Relaxed structures from a DFT study of Al substituting for Si at the Σ9 (221)[1-10] symmetric tilt grain boundary in fluorite CoSi2

They can include metastable forms and reference structures, such as a clean host or a free molecule. Learned potentials proposed many of the starting structures, and made any amorphous part.

A periodic cell (AlCo84Si167), relaxed in r2SCAN with the first 42 atoms held:
252
Lattice="11.276 0 0 0 11.276 0 0 0 24.9794" pbc="T T T"
Si 0.94 6.16 0.242
Si 4.698 6.16 0.242
Si 8.457 6.16 0.242
Co 2.819 4.987 0.597
Co 6.578 4.987 0.597
Co 10.336 4.987 0.597
Si 0.94 3.656 0.816
Si 4.698 3.656 0.816
Si 8.457 3.656 0.816
Si 2.819 9.243 1.074
Si 6.578 9.243 1.074
Si 10.336 9.243 1.074
Co 0.94 8.095 1.354
Co 4.698 8.095 1.354
Co 8.457 8.095 1.354
Si 2.819 6.859 1.876
Si 6.578 6.859 1.876
Si 10.336 6.859 1.876
Si 0.94 1.265 1.994
Si 4.698 1.265 1.994
Si 8.457 1.265 1.994
Si 0.94 6.903 22.986
Si 4.698 6.903 22.986
Si 8.457 6.903 22.986
Si 2.819 1.221 23.104
Si 6.578 1.221 23.104
Si 10.336 1.221 23.104
Co 0.94 2.457 23.626
Co 4.698 2.457 23.626
Co 8.457 2.457 23.626
Si 2.819 3.605 23.905
Si 6.578 3.605 23.905
Si 10.336 3.605 23.905
Si 0.94 9.294 24.164
Si 4.698 9.294 24.164
Si 8.457 9.294 24.164
Co 2.819 10.625 24.382
Co 6.578 10.625 24.382
Co 10.336 10.625 24.382
Si 0.94 0.522 24.738
Si 4.698 0.522 24.738
Si 8.457 0.522 24.738
Co 2.82 0.002 2.103
Co 6.578 0.001 2.105
Co 10.338 0.002 2.103
Si 2.819 4.381 2.747
Si 6.578 4.383 2.748
Si 10.337 4.381 2.747
Si 0.94 9.982 2.715
Si 4.699 9.982 2.717
Si 8.458 9.983 2.717
Co 0.94 3.134 3.11
Co 4.7 3.135 3.11
Co 8.457 3.134 3.11
Si 2.82 1.87 3.573
Si 6.579 1.869 3.574
Si 10.337 1.87 3.573
Si 0.941 7.496 3.613
Si 4.699 7.498 3.614
Si 8.458 7.498 3.613
Co 2.82 6.265 4.07
Co 6.579 6.267 4.071
Co 10.337 6.264 4.07
Si 2.821 10.659 4.41
Si 6.581 10.659 4.413
Si 10.34 10.659 4.41
Si 0.941 5.001 4.496
Si 4.7 5.003 4.495
Si 8.458 5.003 4.495
Co 0.943 9.407 4.881
Co 4.701 9.41 4.884
Co 8.462 9.41 4.883
Si 0.945 2.521 5.357
Si 4.703 2.523 5.357
Si 8.462 2.523 5.357
Si 2.824 8.147 5.385
Si 10.339 8.147 5.385
Si 6.581 8.152 5.386
Co 2.825 1.256 5.759
Co 6.583 1.255 5.763
Co 10.34 1.256 5.759
Si 0.945 0.003 6.218
Si 4.702 0.003 6.221
Si 8.464 0.002 6.221
Si 2.826 5.626 6.263
Si 6.584 5.636 6.263
Si 10.341 5.625 6.263
Co 0.946 4.378 6.718
Co 4.71 4.382 6.719
Co 8.457 4.382 6.719
Si 2.828 3.112 7.126
Si 6.584 3.11 7.128
Si 10.339 3.112 7.126
Si 0.947 8.736 7.089
Si 4.705 8.757 7.098
Si 8.466 8.756 7.098
Co 2.829 7.489 7.601
Co 6.586 7.498 7.602
Co 10.342 7.489 7.6
Si 2.825 0.631 7.992
Si 6.588 0.631 7.987
Si 10.351 0.631 7.991
Si 0.948 6.242 8.077
Si 4.71 6.25 8.075
Si 8.463 6.25 8.075
Co 0.95 10.597 8.391
Co 4.712 10.639 8.413
Co 8.464 10.639 8.412
Si 0.951 3.759 8.914
Si 4.724 3.779 8.91
Si 8.453 3.779 8.909
Si 2.834 9.404 8.869
Si 6.588 9.409 8.87
Si 10.343 9.404 8.869
Co 2.879 2.531 9.365
Co 6.589 2.5 9.375
Co 10.299 2.531 9.365
Si 4.713 1.248 9.736
Si 8.466 1.248 9.735
Al 0.951 1.252 9.791
Si 2.833 6.921 9.77
Si 6.589 6.931 9.77
Si 10.345 6.92 9.769
Co 0.951 5.635 10.388
Co 4.718 5.638 10.386
Co 8.461 5.638 10.386
Si 2.833 4.379 10.496
Si 6.59 4.367 10.499
Si 10.346 4.379 10.496
Si 0.952 10.039 10.614
Si 4.714 10.047 10.608
Si 8.467 10.047 10.608
Co 2.839 8.805 11.126
Co 6.591 8.816 11.133
Co 10.342 8.805 11.126
Si 0.953 7.667 11.412
Si 4.716 7.666 11.415
Si 8.466 7.666 11.415
Si 2.81 1.947 11.666
Si 10.369 1.947 11.666
Si 6.59 1.981 11.671
Co 4.719 0.645 11.886
Co 8.46 0.645 11.886
Co 0.952 0.57 12.007
Si 6.591 10.746 12.25
Si 2.867 10.726 12.253
Si 10.314 10.726 12.252
Si 2.833 5.114 12.733
Si 6.594 5.117 12.731
Si 10.356 5.114 12.733
Co 0.956 6.291 13.091
Co 4.713 6.289 13.09
Co 8.475 6.288 13.09
Si 2.833 7.625 13.305
Si 6.593 7.619 13.305
Si 10.353 7.625 13.305
Si 0.955 2.021 13.598
Si 4.712 2.031 13.554
Si 8.474 2.031 13.554
Co 2.833 3.176 13.841
Co 6.593 3.18 13.841
Co 10.352 3.175 13.84
Si 0.953 4.415 14.364
Si 4.71 4.413 14.363
Si 8.472 4.413 14.363
Si 2.822 10.023 14.501
Si 6.589 10.009 14.486
Si 10.357 10.023 14.501
Co 4.712 11.273 14.588
Co 8.465 11.273 14.588
Co 0.951 0.004 14.673
Si 2.837 1.295 15.22
Si 6.589 1.293 15.204
Si 10.34 1.295 15.22
Si 0.952 6.894 15.24
Si 4.711 6.893 15.238
Si 8.47 6.893 15.238
Co 2.83 8.14 15.602
Co 6.589 8.139 15.601
Co 10.348 8.14 15.602
Si 2.832 3.777 16.105
Si 6.59 3.777 16.102
Si 10.348 3.776 16.105
Si 0.95 9.398 16.087
Si 4.708 9.405 16.065
Si 8.468 9.405 16.065
Co 0.951 5.008 16.562
Co 4.71 5.009 16.561
Co 8.468 5.009 16.561
Si 0.949 0.62 16.933
Si 4.71 0.614 16.903
Si 8.464 0.614 16.903
Si 2.829 6.272 16.993
Si 6.588 6.272 16.992
Si 10.347 6.272 16.993
Co 2.835 1.87 17.386
Co 6.586 1.865 17.373
Co 10.337 1.87 17.385
Si 6.586 8.75 17.847
Si 0.947 3.124 17.88
Si 4.71 3.128 17.882
Si 8.461 3.128 17.882
Si 2.827 8.75 17.851
Si 10.345 8.75 17.85
Co 0.946 10.014 18.271
Co 4.706 10.017 18.253
Co 8.463 10.017 18.253
Si 2.826 11.271 18.715
Si 6.584 11.272 18.712
Si 10.341 11.271 18.715
Si 0.946 5.641 18.758
Si 4.705 5.642 18.757
Si 8.463 5.642 18.757
Co 2.825 6.895 19.217
Co 6.583 6.896 19.215
Co 10.342 6.895 19.217
Si 2.825 2.517 19.598
Si 6.582 2.514 19.591
Si 10.339 2.517 19.598
Si 0.944 8.159 19.629
Si 4.703 8.163 19.623
Si 8.461 8.163 19.623
Co 0.944 3.774 20.097
Co 4.705 3.776 20.098
Co 8.459 3.776 20.098
Si 0.942 10.641 20.487
Si 4.701 10.64 20.477
Si 8.46 10.64 20.477
Si 2.823 5.024 20.569
Si 6.581 5.027 20.57
Si 10.339 5.024 20.569
Co 2.822 0.629 20.909
Co 6.58 0.628 20.907
Co 10.337 0.629 20.909
Si 0.941 1.86 21.366
Si 4.7 1.861 21.365
Si 8.457 1.861 21.365
Si 2.821 7.508 21.405
Si 6.58 7.509 21.404
Si 10.338 7.508 21.405
Co 0.941 8.773 21.873
Co 4.699 8.773 21.869
Co 8.458 8.773 21.869
Si 2.82 10.02 22.233
Si 6.578 10.021 22.232
Si 10.336 10.02 22.233
Si 0.941 4.345 22.264
Si 4.7 4.345 22.265
Si 8.458 4.346 22.265
Co 2.82 5.64 22.876
Co 6.578 5.642 22.877
Co 10.337 5.64 22.876

A periodic cell (AlCo84Si167), relaxed in r2SCAN with the first 42 atoms held:
252
Lattice="11.276 0 0 0 11.276 0 0 0 24.9794" pbc="T T T"
Si 0.94 6.16 0.242
Si 4.698 6.16 0.242
Si 8.457 6.16 0.242
Co 2.819 4.987 0.597
Co 6.578 4.987 0.597
Co 10.336 4.987 0.597
Si 0.94 3.656 0.816
Si 4.698 3.656 0.816
Si 8.457 3.656 0.816
Si 2.819 9.243 1.074
Si 6.578 9.243 1.074
Si 10.336 9.243 1.074
Co 0.94 8.095 1.354
Co 4.698 8.095 1.354
Co 8.457 8.095 1.354
Si 2.819 6.859 1.876
Si 6.578 6.859 1.876
Si 10.336 6.859 1.876
Si 0.94 1.265 1.994
Si 4.698 1.265 1.994
Si 8.457 1.265 1.994
Si 0.94 6.903 22.986
Si 4.698 6.903 22.986
Si 8.457 6.903 22.986
Si 2.819 1.221 23.104
Si 6.578 1.221 23.104
Si 10.336 1.221 23.104
Co 0.94 2.457 23.626
Co 4.698 2.457 23.626
Co 8.457 2.457 23.626
Si 2.819 3.605 23.905
Si 6.578 3.605 23.905
Si 10.336 3.605 23.905
Si 0.94 9.294 24.164
Si 4.698 9.294 24.164
Si 8.457 9.294 24.164
Co 2.819 10.625 24.382
Co 6.578 10.625 24.382
Co 10.336 10.625 24.382
Si 0.94 0.522 24.738
Si 4.698 0.522 24.738
Si 8.457 0.522 24.738
Co 2.82 0.003 2.103
Co 6.579 0.002 2.104
Co 10.337 0.002 2.103
Si 2.82 4.384 2.748
Si 6.578 4.385 2.748
Si 10.337 4.385 2.748
Si 0.94 9.984 2.713
Si 4.7 9.984 2.713
Si 8.458 9.983 2.715
Co 0.941 3.136 3.109
Co 4.7 3.136 3.109
Co 8.458 3.137 3.108
Si 2.821 1.873 3.569
Si 6.58 1.872 3.571
Si 10.338 1.872 3.571
Si 0.941 7.499 3.613
Si 4.7 7.499 3.613
Si 8.458 7.5 3.615
Co 2.821 6.267 4.07
Co 6.579 6.269 4.071
Co 10.338 6.269 4.071
Si 2.822 10.663 4.408
Si 6.582 10.663 4.41
Si 10.339 10.663 4.41
Si 0.941 5.005 4.497
Si 4.701 5.005 4.497
Si 8.459 5.006 4.495
Co 0.944 9.413 4.879
Co 4.702 9.413 4.879
Co 8.461 9.413 4.883
Si 0.944 2.528 5.356
Si 4.705 2.528 5.356
Si 8.463 2.528 5.354
Si 2.824 8.153 5.381
Si 6.582 8.154 5.385
Si 10.341 8.154 5.385
Co 2.825 1.261 5.756
Co 6.586 1.261 5.759
Co 10.341 1.262 5.759
Si 0.946 0.009 6.207
Si 4.706 0.009 6.208
Si 8.464 0.006 6.217
Si 2.826 5.632 6.262
Si 6.586 5.639 6.265
Si 10.343 5.639 6.265
Co 0.945 4.385 6.723
Co 4.708 4.385 6.723
Co 8.464 4.384 6.718
Si 2.827 3.12 7.118
Si 6.587 3.118 7.124
Si 10.343 3.118 7.123
Si 0.951 8.762 7.095
Si 4.705 8.762 7.095
Si 8.466 8.765 7.101
Co 2.828 7.497 7.595
Co 6.584 7.507 7.601
Co 10.349 7.507 7.6
Si 2.831 0.637 7.978
Si 6.593 0.64 7.983
Si 10.345 0.64 7.982
Si 0.949 6.255 8.077
Si 4.709 6.255 8.077
Si 8.467 6.261 8.066
Co 0.95 10.652 8.398
Co 4.712 10.652 8.398
Co 8.469 10.65 8.414
Si 0.95 3.776 8.912
Si 4.713 3.776 8.912
Si 8.469 3.774 8.904
Si 2.831 9.421 8.856
Si 6.587 9.419 8.873
Si 10.351 9.419 8.873
Co 2.832 2.512 9.355
Co 6.595 2.511 9.371
Co 10.344 2.512 9.37
Si 0.954 1.264 9.707
Si 4.71 1.263 9.708
Si 8.47 1.259 9.737
Si 2.832 6.927 9.761
Si 6.589 6.936 9.768
Si 10.352 6.936 9.768
Co 0.956 5.638 10.395
Co 4.71 5.638 10.395
Co 8.471 5.644 10.357
Si 2.833 4.368 10.499
Si 6.596 4.385 10.488
Si 10.346 4.384 10.488
Si 0.954 10.069 10.611
Si 4.714 10.068 10.611
Si 8.472 10.057 10.612
Co 2.834 8.803 11.079
Co 6.598 8.818 11.129
Co 10.347 8.819 11.129
Si 0.954 7.683 11.412
Si 4.714 7.683 11.412
Si 8.473 7.667 11.408
Si 2.834 2.002 11.665
Si 6.619 2.014 11.676
Si 10.323 2.013 11.674
Co 0.9 0.705 11.851
Co 4.768 0.705 11.852
Co 8.472 0.656 11.891
Si 6.592 10.751 12.242
Si 10.356 10.752 12.242
Al 2.835 10.769 12.335
Si 2.833 5.134 12.732
Si 6.571 5.113 12.73
Si 10.371 5.113 12.73
Co 0.962 6.312 13.097
Co 4.704 6.312 13.097
Co 8.471 6.271 13.073
Si 6.6 7.621 13.297
Si 10.341 7.621 13.297
Si 2.832 7.679 13.296
Si 0.971 2.026 13.563
Si 4.696 2.026 13.564
Si 8.471 2.029 13.572
Co 6.585 3.177 13.85
Co 10.356 3.177 13.849
Co 2.832 3.203 13.854
Si 0.951 4.424 14.366
Si 4.712 4.424 14.366
Si 8.469 4.41 14.361
Si 6.58 10.009 14.477
Si 10.352 10.009 14.477
Si 2.828 9.974 14.586
Co 0.968 11.259 14.583
Co 4.687 11.259 14.586
Co 8.465 11.271 14.597
Si 2.828 1.304 15.204
Si 6.579 1.283 15.205
Si 10.353 1.283 15.205
Si 8.468 6.884 15.226
Si 0.95 6.885 15.253
Si 4.709 6.885 15.253
Co 6.591 8.136 15.595
Co 10.341 8.136 15.595
Co 2.828 8.106 15.66
Si 2.829 3.777 16.112
Si 6.589 3.77 16.107
Si 10.346 3.77 16.107
Si 0.936 9.391 16.082
Si 4.718 9.39 16.083
Si 8.465 9.402 16.061
Co 0.943 4.999 16.571
Co 4.713 4.999 16.572
Co 8.466 5.003 16.559
Si 0.949 0.605 16.903
Si 4.705 0.605 16.904
Si 8.465 0.608 16.899
Si 2.827 6.248 17.016
Si 6.589 6.269 16.991
Si 10.342 6.269 16.991
Co 2.826 1.857 17.375
Co 6.583 1.855 17.375
Co 10.344 1.855 17.375
Si 6.588 8.744 17.847
Si 10.34 8.744 17.847
Si 0.945 3.115 17.883
Si 4.705 3.115 17.883
Si 8.463 3.117 17.877
Si 2.825 8.741 17.878
Co 0.943 10.012 18.261
Co 4.706 10.012 18.262
Co 8.462 10.012 18.252
Si 2.824 11.266 18.715
Si 6.584 11.266 18.715
Si 10.339 11.266 18.715
Si 0.944 5.637 18.764
Si 4.705 5.637 18.764
Si 8.463 5.638 18.755
Co 2.824 6.885 19.233
Co 6.584 6.892 19.216
Co 10.34 6.893 19.216
Si 2.823 2.509 19.593
Si 6.582 2.509 19.59
Si 10.34 2.509 19.59
Si 0.942 8.157 19.629
Si 4.703 8.157 19.63
Si 8.46 8.16 19.625
Co 0.942 3.768 20.098
Co 4.702 3.768 20.098
Co 8.46 3.77 20.093
Si 0.941 10.638 20.482
Si 4.701 10.638 20.482
Si 8.459 10.638 20.476
Si 2.821 5.016 20.576
Si 6.58 5.02 20.568
Si 10.338 5.021 20.568
Co 2.82 0.625 20.909
Co 6.58 0.626 20.908
Co 10.336 0.626 20.908
Si 0.94 1.856 21.366
Si 4.699 1.856 21.366
Si 8.457 1.858 21.365
Si 2.821 7.507 21.413
Si 6.58 7.507 21.404
Si 10.338 7.507 21.405
Co 0.939 8.773 21.872
Co 4.7 8.772 21.872
Co 8.458 8.772 21.869
Si 2.819 10.019 22.234
Si 6.578 10.019 22.233
Si 10.335 10.019 22.233
Si 0.94 4.343 22.264
Si 4.7 4.343 22.264
Si 8.458 4.343 22.261
Co 2.82 5.639 22.88
Co 6.578 5.639 22.874
Co 10.337 5.639 22.874

A periodic cell (AlCo84Si167), relaxed in r2SCAN with the first 42 atoms held:
252
Lattice="11.276 0 0 0 11.276 0 0 0 24.9794" pbc="T T T"
Si 0.94 6.16 0.242
Si 4.698 6.16 0.242
Si 8.457 6.16 0.242
Co 2.819 4.987 0.597
Co 6.578 4.987 0.597
Co 10.336 4.987 0.597
Si 0.94 3.656 0.816
Si 4.698 3.656 0.816
Si 8.457 3.656 0.816
Si 2.819 9.243 1.074
Si 6.578 9.243 1.074
Si 10.336 9.243 1.074
Co 0.94 8.095 1.354
Co 4.698 8.095 1.354
Co 8.457 8.095 1.354
Si 2.819 6.859 1.876
Si 6.578 6.859 1.876
Si 10.336 6.859 1.876
Si 0.94 1.265 1.994
Si 4.698 1.265 1.994
Si 8.457 1.265 1.994
Si 0.94 6.903 22.986
Si 4.698 6.903 22.986
Si 8.457 6.903 22.986
Si 2.819 1.221 23.104
Si 6.578 1.221 23.104
Si 10.336 1.221 23.104
Co 0.94 2.457 23.626
Co 4.698 2.457 23.626
Co 8.457 2.457 23.626
Si 2.819 3.605 23.905
Si 6.578 3.605 23.905
Si 10.336 3.605 23.905
Si 0.94 9.294 24.164
Si 4.698 9.294 24.164
Si 8.457 9.294 24.164
Co 2.819 10.625 24.382
Co 6.578 10.625 24.382
Co 10.336 10.625 24.382
Si 0.94 0.522 24.738
Si 4.698 0.522 24.738
Si 8.457 0.522 24.738
Co 2.82 0.002 2.101
Co 6.577 0.002 2.104
Co 10.338 0.002 2.104
Si 2.819 4.38 2.747
Si 6.578 4.38 2.747
Si 10.336 4.38 2.747
Si 0.94 9.981 2.715
Si 4.699 9.981 2.715
Si 8.457 9.983 2.714
Co 0.94 3.134 3.11
Co 4.699 3.134 3.11
Co 8.457 3.133 3.111
Si 2.82 1.869 3.57
Si 6.578 1.869 3.574
Si 10.337 1.869 3.574
Si 0.94 7.493 3.614
Si 4.699 7.493 3.614
Si 8.457 7.495 3.614
Co 2.82 6.26 4.074
Co 6.579 6.261 4.072
Co 10.336 6.261 4.072
Si 2.821 10.654 4.406
Si 6.579 10.658 4.41
Si 10.34 10.657 4.409
Si 0.94 4.999 4.5
Si 4.699 4.999 4.501
Si 8.458 4.998 4.502
Co 0.943 9.405 4.881
Co 4.701 9.405 4.881
Co 8.46 9.409 4.879
Si 0.945 2.518 5.357
Si 4.701 2.518 5.358
Si 8.461 2.519 5.359
Si 2.822 8.145 5.386
Si 6.581 8.148 5.383
Si 10.339 8.148 5.382
Co 2.824 1.248 5.753
Co 6.581 1.253 5.761
Co 10.342 1.253 5.761
Si 8.462 0.001 6.215
Si 0.945 11.273 6.216
Si 4.703 11.273 6.216
Si 2.824 5.622 6.272
Si 6.582 5.625 6.267
Si 10.342 5.624 6.267
Co 0.944 4.372 6.724
Co 4.704 4.372 6.725
Co 8.462 4.372 6.728
Si 2.824 3.101 7.132
Si 6.581 3.105 7.135
Si 10.344 3.105 7.134
Si 0.946 8.747 7.096
Si 4.706 8.747 7.096
Si 8.464 8.757 7.092
Co 2.826 7.489 7.601
Co 6.59 7.495 7.595
Co 10.338 7.495 7.594
Si 2.829 0.606 7.97
Si 6.587 0.625 7.984
Si 10.347 0.624 7.984
Si 0.945 6.242 8.082
Si 4.708 6.242 8.083
Si 8.464 6.242 8.076
Co 0.948 10.631 8.408
Co 4.711 10.631 8.408
Co 8.467 10.639 8.408
Si 0.956 3.753 8.924
Si 4.7 3.753 8.925
Si 8.466 3.755 8.915
Si 2.83 9.399 8.867
Si 6.591 9.407 8.863
Si 10.344 9.407 8.863
Co 2.829 2.436 9.348
Co 6.591 2.486 9.376
Co 10.343 2.485 9.375
Si 0.943 1.234 9.745
Si 4.716 1.234 9.745
Si 8.467 1.242 9.736
Si 2.829 6.906 9.78
Si 6.603 6.932 9.762
Si 10.33 6.933 9.761
Co 8.466 5.626 10.393
Co 0.893 5.666 10.377
Co 4.76 5.665 10.38
Si 6.587 4.354 10.493
Si 10.345 4.353 10.492
Al 2.827 4.32 10.586
Si 0.95 10.041 10.605
Si 4.714 10.041 10.605
Si 8.47 10.053 10.605
Co 2.833 8.813 11.124
Co 6.598 8.818 11.122
Co 10.343 8.817 11.122
Si 0.951 7.676 11.412
Si 4.715 7.677 11.413
Si 8.47 7.668 11.41
Si 2.832 1.911 11.648
Si 6.585 1.967 11.672
Si 10.355 1.967 11.672
Co 0.942 0.617 11.903
Co 4.721 0.618 11.903
Co 8.47 0.647 11.89
Si 6.606 10.738 12.249
Si 10.333 10.738 12.249
Si 2.832 10.73 12.252
Si 6.599 5.13 12.717
Si 10.363 5.13 12.716
Si 2.845 5.203 12.835
Co 0.948 6.318 13.104
Co 4.737 6.32 13.106
Co 8.479 6.299 13.089
Si 6.61 7.643 13.305
Si 10.346 7.641 13.306
Si 2.839 7.667 13.303
Si 0.96 2.036 13.548
Si 4.718 2.036 13.548
Si 8.477 2.04 13.554
Co 2.838 3.201 13.79
Co 6.596 3.19 13.832
Co 10.357 3.19 13.832
Si 0.948 4.426 14.365
Si 4.728 4.426 14.365
Si 8.475 4.424 14.358
Si 2.837 10.038 14.504
Si 6.594 10.026 14.493
Si 10.356 10.026 14.493
Co 0.956 0.015 14.61
Co 4.716 0.015 14.611
Co 8.474 0.01 14.593
Si 2.835 1.319 15.196
Si 6.595 1.307 15.205
Si 10.351 1.307 15.205
Si 8.475 6.902 15.238
Si 0.955 6.908 15.252
Si 4.718 6.908 15.254
Co 2.836 8.157 15.608
Co 6.597 8.152 15.607
Co 10.351 8.152 15.606
Si 2.835 3.783 16.085
Si 6.595 3.784 16.099
Si 10.351 3.784 16.099
Si 0.953 9.417 16.071
Si 4.716 9.417 16.071
Si 8.473 9.417 16.067
Co 0.957 5.013 16.561
Co 4.712 5.013 16.561
Co 8.472 5.015 16.559
Si 0.953 0.626 16.906
Si 4.712 0.626 16.906
Si 8.471 0.623 16.901
Si 2.833 6.28 16.992
Si 6.592 6.279 16.992
Si 10.351 6.279 16.992
Co 2.831 1.88 17.368
Co 6.592 1.875 17.374
Co 10.347 1.875 17.374
Si 0.95 3.132 17.879
Si 4.711 3.132 17.879
Si 8.468 3.133 17.879
Si 2.83 8.76 17.854
Si 6.59 8.758 17.852
Si 10.347 8.758 17.852
Co 0.949 10.026 18.258
Co 4.709 10.026 18.258
Co 8.467 10.026 18.255
Si 2.828 0.008 18.709
Si 6.587 0.005 18.712
Si 10.345 0.005 18.712
Si 0.949 5.646 18.757
Si 4.708 5.646 18.758
Si 8.466 5.647 18.756
Co 2.828 6.901 19.217
Co 6.586 6.901 19.216
Co 10.345 6.901 19.216
Si 2.826 2.518 19.588
Si 6.585 2.518 19.591
Si 10.343 2.518 19.591
Si 0.947 8.168 19.623
Si 4.706 8.168 19.623
Si 8.464 8.169 19.623
Co 0.946 3.777 20.096
Co 4.705 3.777 20.097
Co 8.463 3.779 20.096
Si 0.944 10.645 20.48
Si 4.702 10.645 20.48
Si 8.461 10.644 20.479
Si 2.824 5.027 20.567
Si 6.582 5.028 20.568
Si 10.341 5.028 20.568
Co 2.822 0.633 20.905
Co 6.581 0.632 20.907
Co 10.339 0.632 20.907
Si 0.942 1.863 21.365
Si 4.701 1.863 21.365
Si 8.459 1.864 21.364
Si 2.822 7.511 21.406
Si 6.581 7.511 21.405
Si 10.339 7.511 21.405
Co 0.942 8.775 21.87
Co 4.7 8.775 21.87
Co 8.459 8.775 21.87
Si 2.82 10.024 22.231
Si 6.579 10.023 22.231
Si 10.338 10.023 22.231
Si 0.942 4.346 22.263
Si 4.7 4.346 22.264
Si 8.459 4.346 22.263
Co 2.82 5.641 22.876
Co 6.578 5.641 22.876
Co 10.338 5.641 22.876
